Relaxed structures: Pbca HfO2(001) on Ia-3 Sc2O3(100)

2 cells of HfO2(001) on 1 of Sc2O3(100), with [010] along [001]; the film is strained by −1.3% and −2.3% in the plane and +1.4% along its normal. The learned potential PET-MAD placed the film on the substrate, for up to three pairs of terminations. DFT then relaxed up to 6 Å on each side of the interface, with the rest of the substrate held and the rest of the film rigid, and the same atoms of each slab alone.

The strained slab of Pbca HfO2(001) alone (56 Hf and 112 O atoms), relaxed in r2SCAN+rVV10:
168
Lattice="9.8413 0 0 0 9.8413 0 0 0 32" pbc="T T F"
O 8.54 1.313 6.965
O 3.62 3.503 6.965
O 8.541 6.232 6.965
O 3.62 8.425 6.965
O 1.526 0.753 7.304
O 6.447 4.061 7.303
O 1.527 5.674 7.304
O 6.448 8.982 7.303
Hf 2.412 2.382 8
Hf 7.333 2.432 8
Hf 2.413 7.304 8
Hf 7.333 7.352 8
Hf 9.704 0.207 8.188
Hf 4.784 4.608 8.188
Hf 9.705 5.128 8.188
Hf 4.785 9.528 8.188
O 5.593 1.652 8.567
O 0.673 3.162 8.567
O 5.592 6.573 8.567
O 0.672 8.083 8.567
O 3.39 1.09 9.377
O 8.312 3.724 9.377
O 3.39 6.011 9.376
O 8.311 8.645 9.377
O 8.274 1.25 9.487
O 3.354 3.564 9.487
O 8.274 6.171 9.487
O 3.354 8.485 9.487
O 0.786 0.668 10.002
O 5.707 4.146 10.002
O 0.786 5.588 10.002
O 5.707 9.067 10.002
Hf 4.707 2.338 10.504
Hf 9.628 2.476 10.503
Hf 4.707 7.259 10.504
Hf 9.628 7.396 10.503
Hf 2.465 4.83 10.891
Hf 7.386 4.905 10.892
Hf 2.465 9.751 10.891
Hf 7.386 9.825 10.892
O 6.455 1.819 11.365
O 1.534 2.995 11.365
O 6.455 6.74 11.365
O 1.534 7.915 11.365
O 3.823 1.133 11.951
O 8.744 3.681 11.951
O 3.823 6.053 11.951
O 8.744 8.602 11.952
O 8.784 1.227 12.113
O 3.864 3.587 12.113
O 8.784 6.148 12.113
O 3.864 8.507 12.113
O 1.546 0.5 12.709
O 6.466 4.314 12.711
O 1.546 5.421 12.709
O 6.466 9.235 12.711
Hf 2.462 2.373 13.169
Hf 7.383 2.44 13.169
Hf 2.462 7.294 13.169
Hf 7.383 7.361 13.169
Hf 9.643 4.835 13.546
Hf 4.721 4.901 13.546
Hf 4.721 9.821 13.546
Hf 9.643 9.755 13.546
O 5.636 1.855 14.004
O 0.715 2.959 14.004
O 5.636 6.776 14.004
O 0.715 7.88 14.004
O 8.272 1.167 14.613
O 3.351 3.645 14.614
O 8.272 6.088 14.613
O 3.351 8.566 14.614
O 3.353 1.186 14.745
O 8.273 3.627 14.745
O 3.353 6.106 14.745
O 8.273 8.547 14.745
O 0.717 0.5 15.352
O 5.636 4.315 15.354
O 0.717 5.421 15.352
O 5.636 9.235 15.354
Hf 4.72 2.441 15.813
Hf 9.641 2.374 15.813
Hf 9.641 7.295 15.813
Hf 4.72 7.361 15.813
Hf 2.461 4.834 16.188
Hf 7.382 4.9 16.188
Hf 2.461 9.754 16.188
Hf 7.382 9.821 16.188
O 6.468 1.855 16.646
O 1.546 2.959 16.648
O 6.468 6.776 16.646
O 1.546 7.88 16.648
O 3.831 1.168 17.255
O 8.752 3.647 17.256
O 3.831 6.088 17.255
O 8.752 8.567 17.256
O 8.751 1.187 17.387
O 3.83 3.628 17.388
O 8.751 6.107 17.387
O 3.83 8.548 17.388
O 1.546 0.5 17.994
O 6.466 4.314 17.996
O 1.546 5.421 17.994
O 6.466 9.235 17.996
Hf 2.462 2.373 18.454
Hf 7.383 2.44 18.454
Hf 2.462 7.294 18.454
Hf 7.383 7.361 18.454
Hf 9.643 4.835 18.831
Hf 4.721 4.901 18.832
Hf 4.721 9.821 18.832
Hf 9.643 9.755 18.831
O 5.636 1.855 19.289
O 0.715 2.959 19.289
O 5.636 6.776 19.289
O 0.715 7.88 19.289
O 8.243 1.13 19.888
O 3.322 3.684 19.889
O 8.243 6.051 19.888
O 3.322 8.605 19.889
O 3.364 1.217 20.053
O 8.284 3.597 20.053
O 3.364 6.138 20.053
O 8.284 8.518 20.053
O 0.734 0.543 20.63
O 5.655 4.272 20.63
O 0.734 5.463 20.63
O 5.655 9.193 20.63
Hf 4.716 2.448 21.107
Hf 9.636 2.368 21.107
Hf 9.636 7.288 21.107
Hf 4.716 7.368 21.107
Hf 2.473 0.016 21.505
Hf 7.394 4.799 21.505
Hf 2.473 4.936 21.505
Hf 7.394 9.72 21.505
O 6.393 1.681 22.005
O 1.472 3.135 22.007
O 6.393 6.601 22.005
O 1.472 8.055 22.007
O 8.746 1.108 22.511
O 3.826 3.708 22.511
O 8.746 6.029 22.511
O 3.826 8.629 22.511
O 3.79 1.263 22.638
O 8.713 3.553 22.639
O 3.79 6.184 22.638
O 8.713 8.474 22.639
O 1.586 0.712 23.44
O 6.504 4.102 23.435
O 1.586 5.632 23.44
O 6.504 9.022 23.435
Hf 7.32 2.149 23.807
Hf 2.401 2.666 23.806
Hf 7.32 7.07 23.807
Hf 2.401 7.586 23.806
Hf 9.689 4.841 24.005
Hf 4.768 4.894 24.003
Hf 4.768 9.815 24.003
Hf 9.689 9.762 24.005
O 5.681 1.578 24.729
O 0.758 3.235 24.727
O 5.681 6.499 24.729
O 0.758 8.155 24.727
O 8.5 1.069 25.037
O 3.583 3.743 25.038
O 8.5 5.99 25.037
O 3.583 8.664 25.038

The interface (56 Hf, 208 O and 64 Sc atoms), relaxed in r2SCAN+rVV10:
328
Lattice="9.8413 0 0 0 9.8413 0 0 0 53.76" pbc="T T F"
O 8.388 6.138 6.807
Sc 4.569 7.184 7.998
Sc 9.37 7.322 7.971
Sc 7.641 4.934 8.185
Sc 2.415 0.118 8.326
O 1.343 8.156 8.52
O 3.66 1.528 8.813
O 6.145 6.564 8.79
O 8.879 3.501 8.876
O 3.496 5.941 8.909
O 6.584 0.968 9.005
O 3.908 8.7 9.023
O 8.446 8.693 8.969
O 6.215 3.91 9.267
O 1.175 1.056 9.424
O 8.749 6.106 9.465
Sc 5.095 0.454 10.018
Sc 7.415 2.397 9.979
Sc 5.031 5.153 10.211
Sc 2.434 7.289 10.2
Sc 2.573 2.319 10.308
Sc 7.355 7.495 10.272
Sc 9.763 9.535 10.259
Sc 9.694 4.529 10.369
O 1.097 6.072 11.122
O 8.801 1.177 11.184
O 3.891 3.724 11.152
O 5.934 8.697 11.151
O 1.532 8.728 11.43
O 3.427 1.044 11.519
O 1.197 3.401 11.48
O 6.449 6.015 11.503
O 6.106 1.559 11.58
O 8.313 3.835 11.565
O 3.746 6.428 11.573
O 8.649 8.365 11.664
Sc 7.33 0.061 12.315
Sc 2.495 4.914 12.301
Sc 5.262 7.389 12.646
Sc 4.619 2.433 12.665
Sc 9.478 2.442 12.667
Sc 0.35 7.385 12.665
Sc 7.369 4.925 13.024
Sc 2.473 9.826 13.002
O 1.17 1.522 13.718
O 6.091 3.399 13.718
O 8.671 6.442 13.718
O 3.75 8.32 13.718
O 8.32 1.066 13.822
O 3.399 3.855 13.822
O 1.522 5.987 13.822
O 6.442 8.775 13.822
O 3.855 1.17 14.173
O 8.775 3.75 14.173
O 5.987 6.091 14.173
O 1.066 8.671 14.173
Sc 0 0.351 15.112
Sc 2.46 2.46 15.112
Sc 7.381 2.46 15.112
Sc 4.921 4.57 15.112
Sc 0 5.272 15.112
Sc 2.46 7.381 15.112
Sc 7.381 7.381 15.112
Sc 4.921 9.49 15.112
O 5.987 1.17 16.051
O 1.066 3.75 16.051
O 3.855 6.091 16.051
O 8.775 8.671 16.051
O 1.522 1.066 16.402
O 6.442 3.855 16.402
O 8.32 5.987 16.402
O 3.399 8.775 16.402
O 8.671 1.522 16.506
O 3.75 3.399 16.506
O 1.17 6.442 16.506
O 6.091 8.32 16.506
Sc 7.381 0 17.221
Sc 2.46 4.921 17.221
Sc 0.351 2.46 17.572
Sc 5.272 2.46 17.572
Sc 4.57 7.381 17.572
Sc 9.49 7.381 17.572
Sc 2.46 0 17.924
Sc 7.381 4.921 17.924
O 3.75 1.522 18.639
O 8.671 3.399 18.639
O 6.091 6.442 18.639
O 1.17 8.32 18.639
O 6.442 1.066 18.743
O 1.522 3.855 18.743
O 3.399 5.987 18.743
O 8.32 8.775 18.743
O 1.066 1.17 19.094
O 5.987 3.75 19.094
O 8.775 6.091 19.094
O 3.855 8.671 19.094
Sc 4.921 0.351 20.033
Sc 2.46 2.46 20.033
Sc 7.381 2.46 20.033
Sc 0 4.57 20.033
Sc 4.921 5.272 20.033
Sc 2.46 7.381 20.033
Sc 7.381 7.381 20.033
Sc 0 9.49 20.033
O 8.775 1.17 20.972
O 3.855 3.75 20.972
O 1.066 6.091 20.972
O 5.987 8.671 20.972
O 3.399 1.066 21.323
O 8.32 3.855 21.323
O 6.442 5.987 21.323
O 1.522 8.775 21.323
O 6.091 1.522 21.427
O 1.17 3.399 21.427
O 3.75 6.442 21.427
O 8.671 8.32 21.427
Sc 7.364 0.017 22.135
Sc 2.473 4.917 22.118
Sc 4.569 2.449 22.503
Sc 9.491 2.45 22.484
Sc 0.36 7.392 22.482
Sc 5.219 7.412 22.486
Sc 7.359 4.919 22.842
Sc 2.483 9.819 22.845
O 1.185 1.518 23.497
O 6.102 3.395 23.538
O 1.533 5.988 23.584
O 3.724 8.313 23.591
O 6.404 8.81 23.607
O 8.295 1.095 23.702
O 3.383 3.836 23.657
O 8.672 6.401 23.66
O 3.886 1.177 24.039
O 8.774 3.729 24.043
O 5.96 6.111 23.967
O 1.028 8.685 23.959
Sc 0.164 5.268 24.788
Sc 7.294 7.532 24.802
Sc 0.013 0.305 24.907
Sc 2.477 2.397 24.919
Sc 4.86 4.667 24.919
Sc 7.386 2.52 24.955
Sc 2.409 7.513 25.13
Sc 4.759 9.404 25.151
O 8.662 8.737 25.738
O 3.636 5.981 25.817
O 1.073 3.772 25.947
O 1.389 1.15 26.115
O 6.377 3.9 26.127
O 5.973 1.122 26.168
O 0.982 6.378 26.218
O 3.274 8.864 26.22
O 6.145 8.243 26.25
O 3.701 3.367 26.418
O 8.577 1.588 26.626
Sc 2.329 5.094 26.94
Sc 7.375 9.618 26.903
Sc 5.313 2.68 27.209
Sc 0.462 2.36 27.265
O 1.878 3.723 28.674
O 1.756 6.292 28.844
O 1.397 1.114 28.855
O 6.321 3.641 28.92
O 6.687 9.118 28.9
O 4.357 1.746 29.072
O 9.223 3.418 29.092
O 9.265 8.28 29.156
O 4.622 6.727 29.293
Hf 0.585 4.957 29.79
Hf 5.305 0.208 29.923
Hf 2.624 2.394 29.935
Hf 5.38 5.037 29.983
Hf 0.37 9.792 29.993
Hf 2.907 7.284 30.115
Hf 7.689 7.674 30.129
Hf 7.737 2.782 30.154
O 8.536 5.724 30.418
O 8.544 0.878 30.541
O 3.605 9.235 30.486
O 3.697 4.334 30.623
O 6.297 1.416 31.279
O 1.396 3.726 31.318
O 1.401 6.185 31.34
O 1.451 8.614 31.312
O 1.361 1.271 31.372
O 6.351 3.862 31.422
O 6.36 6.321 31.359
O 6.284 8.769 31.366
O 3.724 1.89 31.868
O 8.667 3.257 31.931
O 8.678 8.204 31.86
O 3.735 6.811 31.959
Hf 2.752 0.098 32.404
Hf 7.639 0.169 32.419
Hf 2.74 4.97 32.416
Hf 7.695 5.08 32.438
Hf 0.511 2.525 32.81
Hf 5.369 2.615 32.799
Hf 0.531 7.443 32.806
Hf 5.422 7.53 32.829
O 9.398 0.678 33.275
O 4.491 4.456 33.3
O 9.437 5.619 33.271
O 4.5 9.391 33.271
O 6.768 1.392 33.849
O 1.865 3.763 33.875
O 6.797 6.307 33.882
O 1.869 8.692 33.864
O 1.894 1.3 34.024
O 6.825 3.854 34.034
O 1.896 6.226 34.025
O 6.824 8.773 34.019
O 4.504 2.021 34.625
O 9.424 3.127 34.623
O 4.504 6.941 34.625
O 9.424 8.048 34.623
Hf 0.5 0.079 35.084
Hf 5.42 0.146 35.084
Hf 0.5 5 35.084
Hf 5.42 5.067 35.084
Hf 7.68 2.541 35.461
Hf 2.759 2.607 35.461
Hf 2.759 7.528 35.461
Hf 7.68 7.461 35.461
O 8.594 0.666 35.919
O 3.673 4.482 35.918
O 8.594 5.586 35.919
O 3.673 9.403 35.918
O 1.389 1.351 36.529
O 6.31 3.794 36.528
O 1.389 6.272 36.529
O 6.31 8.715 36.528
O 6.31 1.333 36.66
O 1.39 3.813 36.66
O 6.31 6.254 36.66
O 1.39 8.733 36.66
O 3.673 2.021 37.269
O 8.595 3.127 37.267
O 3.673 6.941 37.269
O 8.595 8.048 37.267
Hf 2.758 0.147 37.727
Hf 7.679 0.08 37.727
Hf 7.679 5.001 37.727
Hf 2.758 5.067 37.727
Hf 0.499 2.54 38.103
Hf 5.419 2.607 38.103
Hf 0.499 7.461 38.103
Hf 5.419 7.527 38.103
O 9.425 0.665 38.562
O 4.505 4.482 38.561
O 9.425 5.586 38.562
O 4.505 9.403 38.561
O 6.789 1.353 39.171
O 1.869 3.795 39.17
O 6.789 6.273 39.171
O 1.869 8.715 39.17
O 1.867 1.334 39.303
O 6.789 3.814 39.301
O 1.867 6.255 39.303
O 6.789 8.734 39.301
O 4.504 2.021 39.91
O 9.424 3.127 39.909
O 4.504 6.941 39.91
O 9.424 8.048 39.909
Hf 0.5 0.079 40.369
Hf 5.42 0.146 40.369
Hf 0.5 5 40.369
Hf 5.42 5.067 40.369
Hf 7.68 2.541 40.746
Hf 2.759 2.607 40.746
Hf 2.759 7.528 40.746
Hf 7.68 7.461 40.746
O 8.594 0.666 41.204
O 3.673 4.482 41.203
O 8.594 5.586 41.204
O 3.673 9.403 41.203
O 1.359 1.391 41.804
O 6.28 3.757 41.803
O 1.359 6.311 41.804
O 6.28 8.678 41.803
O 6.321 1.303 41.968
O 1.401 3.844 41.968
O 6.321 6.224 41.968
O 1.401 8.764 41.968
O 3.692 1.978 42.545
O 8.613 3.17 42.545
O 3.692 6.899 42.545
O 8.613 8.09 42.545
Hf 7.673 0.074 43.022
Hf 2.753 0.154 43.021
Hf 7.673 4.994 43.022
Hf 2.753 5.074 43.021
Hf 5.431 2.505 43.419
Hf 0.511 2.643 43.42
Hf 5.431 7.426 43.419
Hf 0.511 7.563 43.42
O 9.351 0.841 43.921
O 4.43 4.307 43.92
O 9.351 5.762 43.921
O 4.43 9.228 43.92
O 1.864 1.414 44.425
O 6.783 3.735 44.426
O 1.864 6.335 44.425
O 6.783 8.656 44.426
O 6.75 1.259 44.554
O 1.828 3.89 44.553
O 6.75 6.18 44.554
O 1.828 8.811 44.553
O 4.542 1.808 45.35
O 4.542 6.729 45.35
O 9.464 3.339 45.355
O 9.464 8.259 45.355
Hf 0.439 0.372 45.721
Hf 5.358 4.776 45.722
Hf 0.439 5.292 45.721
Hf 5.358 9.697 45.722
Hf 7.727 2.548 45.92
Hf 2.806 2.6 45.918
Hf 2.806 7.521 45.918
Hf 7.727 7.468 45.92
O 8.637 0.941 46.641
O 3.718 4.205 46.644
O 8.637 5.862 46.641
O 3.718 9.126 46.644
O 1.62 1.449 46.953
O 6.537 3.696 46.952
O 1.62 6.37 46.953
O 6.537 8.617 46.952
